Relaxed structures: Cmcm CaSO4(001) on P63mc ZnO(10-10)

3 cells of CaSO4(001) on 4 of ZnO(10-10), with [010] along [1-210]; the film is strained by +4.6% and −0.1% in the plane and −0.9% along its normal. The learned potential PET-MAD placed the film on the substrate, for up to three pairs of terminations. DFT then relaxed up to 6 Å on each side of the interface, with the rest of the substrate held and the rest of the film rigid, and the same atoms of each slab alone.

The interface (18 Ca, 136 O, 18 S and 64 Zn atoms), relaxed in r2SCAN+rVV10:
236
Lattice="-6.4641 0 0 -3.232 -10.4037 0 0 0 56" pbc="T T F"
O -8.083 -7.187 7.18
O -4.851 -7.187 7.18
O -4.851 -1.985 7.18
O -1.619 -1.985 7.18
Zn -8.087 -5.376 7.504
Zn -4.855 -5.376 7.504
Zn -4.855 -0.174 7.504
Zn -1.623 -0.174 7.504
Zn -6.467 -7.796 7.982
Zn -3.235 -7.796 7.982
Zn -6.467 -2.594 7.982
Zn -3.235 -2.594 7.982
O -6.471 -9.76 8.109
O -3.239 -9.76 8.109
O -6.471 -4.558 8.109
O -3.239 -4.558 8.109
O -6.465 -7.169 9.938
O -3.233 -7.169 9.938
O -6.465 -1.967 9.938
O -3.233 -1.967 9.938
Zn -6.465 -5.21 10.011
Zn -3.233 -5.21 10.011
Zn -6.465 -0.008 10.011
Zn -3.233 -0.008 10.011
O -8.081 -9.759 10.888
O -4.849 -9.759 10.888
Zn -8.081 -7.779 10.856
Zn -4.849 -7.779 10.856
O -4.849 -4.558 10.888
O -1.617 -4.558 10.888
Zn -4.849 -2.577 10.856
Zn -1.617 -2.577 10.856
Zn -8.08 -10.402 12.742
Zn -4.848 -10.402 12.742
O -8.08 -7.175 12.742
O -4.848 -7.175 12.742
Zn -4.848 -5.2 12.742
Zn -1.616 -5.2 12.742
O -4.848 -1.974 12.742
O -1.616 -1.974 12.742
O -6.464 -9.776 13.675
O -3.232 -9.776 13.675
Zn -6.464 -7.801 13.675
Zn -3.232 -7.801 13.675
O -6.464 -4.574 13.675
O -3.232 -4.574 13.675
Zn -6.464 -2.599 13.675
Zn -3.232 -2.599 13.675
Zn -6.464 -10.402 15.541
Zn -3.232 -10.402 15.541
O -6.464 -7.175 15.541
O -3.232 -7.175 15.541
Zn -6.464 -5.2 15.541
Zn -3.232 -5.2 15.541
O -6.464 -1.974 15.541
O -3.232 -1.974 15.541
O -8.08 -9.776 16.474
O -4.848 -9.776 16.474
Zn -8.08 -7.801 16.474
Zn -4.848 -7.801 16.474
O -4.848 -4.574 16.474
O -1.616 -4.574 16.474
Zn -4.848 -2.599 16.474
Zn -1.616 -2.599 16.474
Zn -8.08 -10.402 18.34
Zn -4.848 -10.402 18.34
O -8.08 -7.175 18.34
O -4.848 -7.175 18.34
Zn -4.848 -5.2 18.34
Zn -1.616 -5.2 18.34
O -4.848 -1.974 18.34
O -1.616 -1.974 18.34
O -6.464 -9.776 19.273
O -3.232 -9.776 19.273
Zn -6.464 -7.801 19.273
Zn -3.232 -7.801 19.273
O -6.464 -4.574 19.273
O -3.232 -4.574 19.273
Zn -6.464 -2.599 19.273
Zn -3.232 -2.599 19.273
Zn -6.464 -10.402 21.139
Zn -3.232 -10.402 21.139
O -6.464 -7.175 21.139
O -3.232 -7.175 21.139
Zn -6.464 -5.2 21.139
Zn -3.232 -5.2 21.139
O -6.464 -1.974 21.139
O -3.232 -1.974 21.139
O -8.08 -9.776 22.072
O -4.848 -9.776 22.072
Zn -8.08 -7.801 22.072
Zn -4.848 -7.801 22.072
O -4.848 -4.574 22.072
O -1.616 -4.574 22.072
Zn -4.848 -2.599 22.072
Zn -1.616 -2.599 22.072
O -8.076 -7.143 23.887
Zn -1.61 -5.175 23.924
O -4.862 -1.986 23.932
O -1.63 -1.936 23.935
Zn -4.843 -0.019 23.928
Zn -4.845 -10.361 23.973
O -4.863 -7.156 23.951
Zn -4.842 -5.156 24.005
Zn -6.511 -7.817 24.798
Zn -3.201 -7.829 24.753
Zn -6.487 -2.582 24.842
Zn -3.238 -2.594 24.835
O -6.495 -9.776 24.877
O -3.193 -9.787 24.878
O -6.501 -4.546 24.883
O -3.182 -4.55 24.877
O -3.084 -7.141 26.609
O -6.635 -7.143 26.697
O -6.444 -1.95 26.742
O -3.343 -1.966 26.73
Zn -9.665 -10.371 26.833
Zn -6.451 -10.375 26.814
Zn -6.62 -5.16 26.807
Zn -3.025 -5.17 26.81
Zn -4.848 -7.671 27.018
O -4.829 -9.508 27.347
O -4.818 -4.864 27.309
Zn -4.892 -2.966 27.39
Zn -8.117 -8.096 27.51
Zn -1.665 -2.455 27.496
O -8.044 -9.973 27.896
O -1.589 -4.34 27.904
O -2.054 -1.005 29.211
O -8.684 -7.279 29.288
O -5.442 -3.383 29.373
O -3.771 -9.656 30.141
O -3.799 -5.064 30.202
Ca -4.468 -0.39 30.19
Ca -1.242 -3.896 30.288
O -6.85 -8.503 30.352
Ca -4.449 -7.362 30.432
S -7.725 -7.312 30.43
O -6.833 -6.135 30.397
S -1.271 -0.52 30.387
S -4.526 -3.805 30.474
O -3.522 -2.736 30.648
O -6.737 -1.551 30.725
O -2.259 -0.31 31.474
O -8.593 -7.329 31.622
O -5.409 -3.976 31.64
O -4.816 -7.333 32.644
O -1.585 -3.915 32.633
O -4.787 -0.363 32.623
O -3.339 -9.592 33.804
O -6.58 -8.53 33.827
S -5.715 -7.335 33.828
O -6.591 -6.147 33.833
O -3.358 -5.067 33.846
S -2.478 -3.879 33.815
O -3.344 -2.681 33.81
O -6.575 -1.568 33.798
S -5.689 -0.381 33.798
Ca -2.529 -0.412 33.795
Ca -2.535 -7.33 33.873
Ca -5.793 -3.845 33.857
O -4.807 -7.329 34.997
O -1.575 -3.861 34.997
O -4.807 -0.393 34.997
O -8.611 -7.314 36.104
O -5.379 -3.846 36.104
O -2.147 -0.378 36.104
O -3.609 -9.57 37.276
O -6.839 -8.493 37.276
S -7.711 -7.3 37.278
Ca -4.435 -7.3 37.277
O -6.841 -6.102 37.276
O -3.607 -5.025 37.276
S -4.479 -3.832 37.278
Ca -1.203 -3.832 37.277
O -3.609 -2.634 37.276
O -6.839 -1.557 37.276
Ca -4.435 -0.364 37.277
S -1.247 -0.364 37.278
O -8.608 -7.313 38.454
O -5.376 -3.846 38.454
O -2.144 -0.378 38.454
O -4.809 -7.331 39.557
O -1.577 -3.863 39.557
O -4.809 -0.396 39.557
O -3.347 -9.62 40.733
O -6.575 -8.542 40.735
S -5.706 -7.344 40.733
Ca -2.52 -7.347 40.734
O -6.579 -6.152 40.733
O -3.343 -5.074 40.735
Ca -5.752 -3.879 40.734
S -2.474 -3.876 40.733
O -3.347 -2.684 40.733
O -6.575 -1.606 40.735
S -5.706 -0.408 40.733
Ca -2.52 -0.411 40.734
O -4.807 -7.329 41.907
O -1.575 -3.861 41.907
O -4.807 -0.393 41.907
O -8.611 -7.314 43.014
O -5.379 -3.846 43.014
O -2.147 -0.378 43.014
O -3.6 -9.592 44.184
O -6.834 -8.508 44.182
S -7.706 -7.315 44.188
Ca -4.434 -7.317 44.191
O -6.832 -6.124 44.184
O -3.602 -5.04 44.182
S -4.474 -3.848 44.188
Ca -1.202 -3.849 44.191
O -3.6 -2.656 44.184
O -6.834 -1.572 44.182
Ca -4.434 -0.381 44.191
S -1.242 -0.38 44.188
O -8.598 -7.316 45.374
O -5.366 -3.848 45.374
O -2.134 -0.38 45.374
O -4.798 -7.321 46.453
O -1.566 -3.853 46.453
O -4.798 -0.385 46.453
Ca -2.551 -7.323 47.615
Ca -5.784 -3.855 47.615
Ca -2.551 -0.387 47.615
O -3.287 -9.602 47.719
O -6.518 -8.509 47.72
S -5.624 -7.321 47.7
O -6.519 -6.134 47.719
O -3.287 -5.041 47.72
S -2.392 -3.853 47.7
O -3.287 -2.666 47.719
O -6.518 -1.573 47.72
S -5.624 -0.385 47.7
O -4.681 -7.32 48.821
O -1.449 -3.852 48.821
O -4.681 -0.384 48.821

The strained slab of Cmcm CaSO4(001) alone (18 Ca, 72 O and 18 S atoms), relaxed in r2SCAN+rVV10:
108
Lattice="-6.4641 0 0 -3.232 -10.4037 0 0 0 33.6" pbc="T T F"
O -2.293 -7.334 6.986
O -5.526 -3.866 6.986
O -2.293 -0.398 6.986
O -3.688 -9.613 8.09
O -6.919 -8.521 8.091
S -7.817 -7.333 8.108
O -6.92 -6.145 8.09
O -3.687 -5.052 8.091
S -4.585 -3.865 8.108
O -3.688 -2.677 8.09
O -6.919 -1.585 8.091
S -1.353 -0.397 8.108
Ca -4.428 -7.333 8.191
Ca -7.661 -3.865 8.191
Ca -4.429 -0.397 8.191
O -8.644 -7.332 9.353
O -5.412 -3.865 9.353
O -2.18 -0.396 9.353
O -4.823 -7.327 10.433
O -1.591 -3.859 10.433
O -4.823 -0.391 10.433
O -3.361 -9.601 11.616
O -6.594 -8.518 11.618
S -5.719 -7.326 11.616
Ca -2.527 -7.325 11.616
O -6.593 -6.133 11.617
O -3.362 -5.05 11.618
Ca -5.759 -3.857 11.616
S -2.487 -3.858 11.616
O -3.361 -2.665 11.617
O -6.594 -1.582 11.618
S -5.719 -0.39 11.616
Ca -2.527 -0.39 11.616
O -4.818 -7.326 12.792
O -1.586 -3.858 12.792
O -4.818 -0.39 12.792
O -8.621 -7.311 13.899
O -5.389 -3.843 13.899
O -2.157 -0.375 13.899
O -3.62 -9.567 15.071
O -6.85 -8.49 15.071
S -7.722 -7.297 15.072
Ca -4.446 -7.297 15.072
O -6.852 -6.099 15.071
O -3.618 -5.022 15.071
S -4.49 -3.829 15.072
Ca -1.214 -3.829 15.072
O -3.62 -2.631 15.071
O -6.85 -1.554 15.071
Ca -4.446 -0.361 15.072
S -1.258 -0.361 15.072
O -8.619 -7.311 16.248
O -5.386 -3.843 16.248
O -2.154 -0.375 16.248
O -4.82 -7.329 17.352
O -1.588 -3.861 17.352
O -4.82 -0.393 17.352
O -3.358 -9.617 18.528
O -6.586 -8.539 18.53
S -5.717 -7.341 18.527
Ca -2.531 -7.344 18.529
O -6.59 -6.149 18.528
O -3.353 -5.071 18.53
Ca -5.763 -3.876 18.529
S -2.485 -3.873 18.527
O -3.357 -2.682 18.528
O -6.586 -1.603 18.53
S -5.717 -0.405 18.527
Ca -2.531 -0.408 18.529
O -4.818 -7.326 19.702
O -1.586 -3.858 19.702
O -4.818 -0.39 19.702
O -8.621 -7.311 20.808
O -5.389 -3.843 20.808
O -2.157 -0.375 20.808
O -3.611 -9.589 21.979
O -6.844 -8.505 21.977
S -7.717 -7.313 21.983
Ca -4.445 -7.314 21.986
O -6.843 -6.121 21.979
O -3.612 -5.037 21.977
S -4.485 -3.845 21.983
Ca -1.213 -3.846 21.986
O -3.611 -2.653 21.979
O -6.844 -1.569 21.977
Ca -4.445 -0.378 21.986
S -1.253 -0.377 21.983
O -8.608 -7.313 23.169
O -5.376 -3.845 23.169
O -2.144 -0.377 23.169
O -4.809 -7.318 24.248
O -1.577 -3.85 24.248
O -4.809 -0.382 24.248
Ca -2.562 -7.32 25.41
Ca -5.794 -3.852 25.41
Ca -2.562 -0.384 25.41
O -3.298 -9.599 25.514
O -6.529 -8.506 25.515
S -5.634 -7.319 25.495
O -6.53 -6.131 25.514
O -3.297 -5.038 25.515
S -2.402 -3.851 25.495
O -3.298 -2.663 25.514
O -6.529 -1.571 25.515
S -5.634 -0.383 25.495
O -4.692 -7.317 26.616
O -1.46 -3.849 26.616
O -4.692 -0.382 26.616
